Relaxed crystal structures

Na2CoO3 (Cmc21), relaxed in r2SCAN+U+rVV10:
{"group": "Cmc2_1", "cell": {"a": 10.657, "b": 6.223, "c": 4.999}, "sites": [["Na", "8b", 0.1638, 0.6675, 0.5], ["Co", "4a", 0, 0.1639, 0.5386], ["O", "8b", 0.1384, 0.3046, 0.4693], ["O", "4a", 0, 0.1052, 0.8954]]}

Sr2Co2O5 (Ima2), relaxed in r2SCAN+U+rVV10:
{"group": "Ima2", "cell": {"a": 16.05, "b": 5.441, "c": 5.339}, "sites": [["Sr", "8c", 0.11, 0.0092, 0.5], ["Co", "4a", 0, 0, 0.0023], ["Co", "4b", 0.25, 0.9385, 0.9649], ["O", "8c", 0.9957, 0.2515, 0.2507], ["O", "8c", 0.1428, 0.0303, 0.0124], ["O", "4b", 0.25, 0.8837, 0.6083]]}
